Relaxed point defects in PbZrO3 (Pbam)

Each is one defect in a periodic cell, named by the atoms that it adds and removes. Nearby atoms may have rearranged, and its site needn't be the most stable one. Unless it was free, the lattice is the bulk crystal's, which may come from another functional.

One interstitial Fe atom (FeO48Pb16Zr16, charge -4), loosely relaxed in r2SCAN:
81
Lattice="-5.9167 0 8.221 5.9167 0 8.221 0 11.8255 0" pbc="T T T"
O -0.026 8.804 1.699
Zr 1.467 4.474 2.059
Zr -1.451 7.366 2.105
Zr 1.469 10.34 2.128
O 0.098 2.805 2.236
O -0.191 5.747 2.213
O -0.248 11.627 2.33
Pb -1.66 4.229 3.907
Pb 1.44 1.743 4.004
O -1.808 1.722 4.078
O 1.814 4.24 4.112
O -1.646 7.723 4.115
O 1.299 9.982 4.132
Pb -1.258 10.501 4.347
Pb 1.779 7.278 4.358
O -0.073 3.102 5.449
O 0.014 0.059 5.829
O 3.019 5.849 5.857
O -2.991 5.937 5.906
O 3.135 11.589 6.047
O -2.899 11.783 6.023
O 0.101 6.044 6.086
Zr -1.442 7.425 6.162
Zr 1.535 10.345 6.186
Zr -4.348 10.394 6.206
Zr -1.312 1.621 6.276
O -3.103 2.816 6.288
Zr 1.352 4.379 6.284
O 2.68 8.627 6.29
O -0.265 9.094 6.283
O -3.165 8.751 6.391
O 2.97 2.998 6.461
Pb 1.765 1.508 8.057
Pb -1.547 4.574 8.096
O 4.872 1.351 8.231
O -4.636 4.357 8.201
Pb 4.268 4.44 8.212
O 1.989 5.041 8.195
O 4.221 7.114 8.218
O -1.636 7.346 8.218
O 1.189 10.534 8.23
O -4.73 10.625 8.223
O -1.571 1.176 8.314
Pb 4.739 10.249 8.331
Pb -4.241 1.667 8.385
Pb 1.743 7.388 8.392
Pb -4.109 7.517 8.367
Pb -1.193 10.248 8.38
Fe -0.281 2.616 8.63
O 3.174 3.178 10.004
O -3.021 8.903 9.982
O 2.954 8.921 10.027
O -3.041 2.929 10.096
Zr 1.338 4.339 10.12
O -0.061 8.865 10.1
Zr 4.414 1.423 10.254
O -3.16 6.101 10.328
Zr -1.422 7.366 10.321
Zr 1.526 10.362 10.33
O -3.255 0.115 10.399
O 2.78 0.12 10.428
Zr -1.529 1.35 10.429
O -0.065 5.872 10.37
O -0.052 2.83 10.541
O 2.77 6.125 10.489
O -0.24 11.59 10.555
O 1.684 4.162 12.262
O -1.684 7.685 12.334
O -1.904 1.768 12.432
Pb 1.758 7.22 12.362
O 1.328 10.008 12.361
Pb 1.723 1.568 12.539
Pb -1.638 4.221 12.497
Pb -1.166 10.299 12.518
O 0.032 0.044 14.015
O -0.12 3.034 14.193
O 0.05 5.979 14.153
Zr -1.442 1.415 14.431
Zr 1.441 4.428 14.353
Zr -1.43 7.342 14.412
O -0.272 9.063 14.563

One interstitial Fe atom (FeO48Pb16Zr16, charge -3, atomic moments summing to 1 μB), loosely relaxed in r2SCAN:
81
Lattice="-5.9167 0 8.221 5.9167 0 8.221 0 11.8255 0" pbc="T T T"
O 0.041 3.011 1.765
O -0.18 8.984 1.76
Zr -1.388 7.397 2.028
Zr -1.466 1.481 2.148
O 0.132 6.024 2.179
Zr 1.581 10.382 2.283
O 0.002 11.801 2.314
Pb 1.049 1.511 4.088
O -2.207 1.626 4.106
O 1.713 4.184 4.097
Pb -1.842 4.404 4.066
Pb 1.764 7.332 4.109
O -1.597 7.765 4.098
O 0.894 9.605 4.096
Pb -1.345 10.199 4.206
O -2.841 5.851 5.711
O 3.137 5.801 5.846
O 0.03 0.01 5.855
Zr 1.59 10.39 5.912
O 0.172 6.071 6.03
Zr -1.464 1.494 6.058
O 3.159 11.711 6.125
Zr 4.409 1.491 6.172
Zr 1.455 4.435 6.19
Zr -1.394 7.38 6.179
O 2.71 8.627 6.213
Zr -4.345 10.365 6.227
O -3.185 8.667 6.303
O -2.802 11.702 6.27
O 0.013 3.037 6.398
O -0.292 9.074 6.356
O -2.881 3.025 6.498
O 3.064 3.036 6.496
O -1.181 1.214 8.149
Pb -4.689 1.406 8.077
Pb 1.739 7.49 8.126
Pb -1.178 10.462 8.106
O 1.28 10.576 8.108
Pb -1.704 4.263 8.214
Pb 4.22 4.268 8.212
O -4.147 4.901 8.201
O 1.765 4.897 8.216
O -1.763 7.143 8.208
O 4.14 7.123 8.207
O 4.737 1.22 8.265
Pb -4.197 7.512 8.313
Pb 4.763 10.434 8.348
O -4.62 10.581 8.297
Pb 1.259 1.358 8.372
O -2.842 3.04 9.923
O 3.066 3.055 9.949
O 0.067 2.996 9.953
O 2.789 8.708 10.073
O -0.163 9.05 10.117
O 3.032 11.79 10.125
Zr -1.51 1.485 10.25
Zr -4.465 4.442 10.227
Zr 1.441 4.44 10.245
Zr -1.381 7.372 10.238
O -3.172 8.646 10.2
Zr 1.58 10.353 10.196
O 0.212 0.193 10.3
O -2.771 11.715 10.3
O 0.141 6.026 10.438
O -2.791 5.808 10.565
O 3.054 5.865 10.701
Fe -2.726 0.168 12.325
Pb 1.341 1.258 12.303
O -1.371 1.708 12.32
O 1.663 4.087 12.322
Pb -1.8 4.501 12.309
Pb 1.832 7.321 12.348
O -1.557 7.631 12.323
Pb -1.125 10.027 12.32
O 1.614 10.417 12.315
O 0.172 6.059 14.201
O 0.246 0.224 14.322
Zr 1.449 4.439 14.394
Zr -1.384 7.366 14.403
O -0.203 9.076 14.54
O 0.051 3.022 14.697

One interstitial Fe atom (FeO48Pb16Zr16, charge -1, atomic moments summing to 1.3 μB), loosely relaxed in r2SCAN:
81
Lattice="-5.9167 0 8.221 5.9167 0 8.221 0 11.8255 0" pbc="T T T"
O 0.055 2.96 1.837
O -0.201 9.022 1.752
Zr 1.428 4.442 2.015
Zr -1.397 7.399 2.044
O 0.124 6.03 2.184
Zr 1.55 10.357 2.265
O 0.023 0.046 2.416
Pb 1.055 1.537 4.087
O -1.767 1.747 4.1
O 1.72 4.231 4.096
Pb -1.804 4.4 4.066
Pb 1.744 7.306 4.128
O -1.608 7.771 4.099
O 0.883 9.606 4.098
Pb -1.342 10.264 4.183
O -2.84 5.85 5.735
O 0.045 0.072 5.755
O 3.127 5.812 5.866
Zr 1.554 10.366 5.934
O 0.174 6.083 6.016
O 3.09 11.791 6.024
Zr -1.523 1.48 6.161
Zr 1.432 4.429 6.179
Zr -1.397 7.389 6.162
O 2.722 8.658 6.216
Zr -4.357 10.345 6.239
O -2.826 11.709 6.204
O 0.02 2.99 6.33
O -3.19 8.669 6.328
O 3.067 3.034 6.437
O -0.302 9.108 6.375
O -2.898 2.999 6.52
Pb -4.685 1.408 8.106
Pb 1.746 7.445 8.132
O 1.236 10.617 8.112
O -1.171 1.144 8.188
O 4.745 1.153 8.226
Pb -1.735 4.328 8.246
Pb 4.189 4.328 8.177
O -4.134 4.883 8.212
O 1.775 4.879 8.203
O -1.754 7.141 8.202
O 4.146 7.118 8.212
Pb -1.202 10.376 8.156
Pb -4.188 7.471 8.307
Pb 4.737 10.351 8.294
O -4.662 10.625 8.296
Pb 1.254 1.361 8.356
O 0.071 2.996 9.915
O 3.053 3.035 9.924
O -2.832 3.048 9.977
O 2.789 8.718 10.048
O -0.184 9.063 10.138
Zr -1.392 7.343 10.234
O -3.151 8.691 10.187
Zr 1.564 10.328 10.186
O 3.009 11.791 10.189
Zr -1.464 1.521 10.253
Zr 4.392 1.467 10.262
Zr 1.445 4.438 10.255
O 0.222 0.205 10.369
O 0.134 6.014 10.404
O -2.848 11.809 10.402
O -2.807 5.827 10.544
O 3.048 5.87 10.676
Fe -2.707 0.121 12.323
Pb 1.357 1.18 12.302
O -1.315 1.723 12.32
O 1.677 4.08 12.322
Pb -1.801 4.51 12.308
O -1.522 7.614 12.324
Pb -1.075 9.944 12.32
O 1.494 10.351 12.316
Pb 1.837 7.294 12.359
O 0.173 6.048 14.229
O 0.253 0.228 14.261
Zr -1.461 1.521 14.388
Zr 1.452 4.431 14.385
Zr -1.389 7.335 14.41
O -0.217 9.083 14.521
O 0.052 3.021 14.734

One interstitial Fe atom (FeO48Pb16Zr16, charge +1, atomic moments summing to 3 μB), loosely relaxed in r2SCAN:
81
Lattice="-5.9167 0 8.221 5.9167 0 8.221 0 11.8255 0" pbc="T T T"
O 0.105 2.917 1.847
O -0.238 9.063 1.858
Zr -1.478 1.47 2.067
Zr 1.422 4.471 2.074
Zr -1.42 7.389 2.059
O 0.068 5.998 2.203
O 0.077 0.053 2.368
O -1.433 1.804 4.131
O 1.641 4.126 4.139
Pb -1.782 4.422 4.062
Pb 1.814 7.416 4.062
O -1.614 7.776 4.112
O 1.307 9.977 4.115
Pb -1.123 10.335 4.115
Pb 1.364 1.583 4.722
O -2.884 5.851 5.792
O 3.032 5.866 5.823
O -0.004 11.817 5.869
O 2.942 11.805 6.02
Zr -1.534 1.452 6.145
O 0.04 5.981 6.07
Zr -4.389 10.269 6.136
O -2.961 11.792 6.111
Zr 4.382 1.456 6.171
Zr 1.421 4.532 6.193
Zr -1.436 7.383 6.157
Zr 1.522 10.302 6.177
O 0.143 2.876 6.403
O 3.053 3.018 6.392
O -3.176 8.674 6.366
O 2.746 8.694 6.391
O -0.231 9.043 6.379
O -2.865 3.016 6.471
Pb -4.605 1.371 7.612
O 4.703 1.148 8.199
O -1.175 1.155 8.227
Pb 4.19 4.317 8.23
Pb -1.795 4.387 8.19
O -4.136 4.836 8.219
O 1.794 4.796 8.235
O -1.792 7.065 8.226
O 4.155 7.08 8.225
Pb -4.186 7.408 8.247
Pb 1.752 7.439 8.244
Pb -1.214 10.331 8.217
Pb 4.69 10.344 8.224
O -4.738 10.579 8.199
O 1.183 10.642 8.223
Pb 1.209 1.52 8.325
O -2.894 2.995 10.031
O 3.122 3.068 10.024
O 0.165 2.852 10.081
O -3.197 8.664 10.113
O 2.744 8.701 10.065
O -0.233 9.049 10.093
Fe -4.341 1.485 10.277
Zr -1.505 1.454 10.282
Zr 1.441 4.465 10.284
Zr -1.412 7.369 10.268
Zr -4.41 10.323 10.265
Zr 1.558 10.36 10.267
O -2.94 11.783 10.344
O 0.069 5.971 10.441
O 2.99 11.809 10.378
O 0.058 0.039 10.594
O -2.887 5.854 10.647
O 3.007 5.889 10.653
Pb 1.156 1.48 12.222
O -1.367 1.791 12.328
O 1.672 4.077 12.33
Pb 1.813 7.361 12.3
O -1.634 7.765 12.332
O 1.31 9.999 12.317
Pb -1.14 10.255 12.291
Pb -1.791 4.485 12.376
O 0.085 0.088 14.087
O 0.074 6.009 14.208
Zr 1.422 4.498 14.368
Zr -1.426 7.387 14.399
O 0.069 2.953 14.542
O -0.254 9.08 14.539

One interstitial Fe atom (FeO48Pb16Zr16, charge +3, atomic moments summing to 2.9 μB), relaxed in r2SCAN:
81
Lattice="-5.9167 0 8.221 5.9167 0 8.221 0 11.8255 0" pbc="T T T"
O 0.236 2.8 1.911
O -0.276 9.149 1.91
Zr 1.464 4.564 2.084
Zr -1.416 7.403 2.053
O 0.04 5.968 2.17
O 0.216 0.221 2.287
O -1.437 1.776 4.111
O 1.661 4.181 4.142
Pb -1.776 4.416 4.057
O -1.608 7.77 4.117
O 1.292 10.007 4.101
Pb 1.822 7.482 4.215
Pb -1.151 10.261 4.188
Pb 1.409 1.629 4.755
O 0.059 0.052 5.908
O -2.745 5.726 5.943
O 3.087 5.851 5.852
O 2.989 11.791 6.013
Zr -1.537 1.451 6.129
O 0.124 6.068 6.102
Zr -1.435 7.402 6.147
Zr -4.378 10.27 6.144
O -2.927 11.753 6.104
Zr 4.395 1.476 6.175
Zr 1.437 4.553 6.185
Zr 1.538 10.344 6.179
O 2.697 8.653 6.287
O -0.268 9.106 6.327
O 0.14 2.903 6.388
O -2.903 2.96 6.441
O 3.041 3.014 6.376
O -3.194 8.643 6.356
Pb -4.551 1.384 7.571
Pb -1.789 4.518 8.014
O -1.167 1.152 8.228
O 4.692 1.161 8.204
Pb 4.167 4.38 8.203
O -4.141 4.801 8.228
O 1.818 4.817 8.236
O -1.779 7.089 8.224
O 4.161 7.153 8.226
Pb -4.176 7.411 8.205
Pb 1.719 7.436 8.24
Pb -1.203 10.337 8.209
Pb 4.677 10.394 8.198
O -4.747 10.543 8.198
O 1.208 10.605 8.22
Pb 1.199 1.542 8.269
O 3.148 3.093 10.022
O -3.089 2.777 10.095
O 0.127 2.905 10.054
O -3.154 8.707 10.093
O 2.706 8.657 10.142
O -0.214 9.042 10.093
O -3.112 0.152 10.343
Fe -4.411 1.494 10.271
Zr -1.412 1.485 10.273
Zr 4.349 1.469 10.282
Zr 1.446 4.492 10.282
Zr -1.403 7.379 10.269
Zr -4.417 10.255 10.253
Zr 1.548 10.349 10.265
O 0.148 6.05 10.438
O 3.034 11.757 10.377
O 0.048 0.045 10.573
O -2.807 5.771 10.581
O 3.05 5.887 10.637
Pb 1.758 7.432 12.178
Pb 1.178 1.493 12.282
O -1.325 1.802 12.317
O 1.691 4.122 12.323
O -1.633 7.743 12.329
O 1.292 9.999 12.319
Pb -1.76 4.48 12.417
Pb -1.149 10.228 12.355
O 0.128 0.121 14.087
O 0.114 6.037 14.242
Zr 1.426 4.495 14.356
Zr -1.398 7.396 14.41
O 0.087 2.945 14.529
O -0.292 9.132 14.493
